Relaxed structures from a DFT study of gaseous LuMe3; name: trimethyllutetium

They can include metastable forms and fragments. An ion may have rearranged or come apart. Learned potentials proposed many of the starting structures.

The neutral form of LuMe3 (3 C, 9 H and 1 Lu atoms, singlet), relaxed in ωB97X-D3(BJ):
13
pbc="F F F"
Lu -0.35 -0.3 -0.34
C 1.622 -0.251 -1.524
H 2.471 -0.543 -0.875
H 1.861 0.756 -1.918
H 1.665 -0.937 -2.395
C -0.262 -1.532 1.6
H 0.296 -0.956 2.367
H -1.245 -1.756 2.058
H 0.272 -2.497 1.505
C -1.439 1.718 -0.152
H -0.782 2.56 -0.446
H -1.756 1.918 0.891
H -2.353 1.822 -0.77

The cation of LuMe3 (3 C, 9 H and 1 Lu atoms, charge +1, doublet), relaxed in ωB97X-D3(BJ):
13
pbc="F F F"
Lu -0.703 -0.583 -0.552
C 1.641 -0.222 -1.557
H 2.06 -0.511 -0.582
H 1.457 0.843 -1.756
H 1.766 -0.907 -2.405
C -0.21 -1.356 1.463
H 0.337 -0.573 2.023
H -1.132 -1.554 2.043
H 0.398 -2.278 1.497
C -1.324 1.499 -0.133
H -0.477 2.053 0.316
H -2.122 1.497 0.634
H -1.69 2.093 -0.99

The anion of LuMe3 (3 C, 9 H and 1 Lu atoms, charge -1, doublet), relaxed in ωB97X-D3(BJ):
13
pbc="F F F"
Lu -0.621 -0.487 -0.545
C 1.479 -0.246 -1.55
H 2.174 0.322 -0.898
H 1.432 0.3 -2.515
H 1.967 -1.22 -1.761
C -0.223 -1.509 1.522
H 0.501 -0.925 2.127
H -1.143 -1.606 2.136
H 0.199 -2.531 1.422
C -1.348 1.683 -0.053
H -0.604 2.226 0.567
H -2.302 1.697 0.512
H -1.51 2.297 -0.963
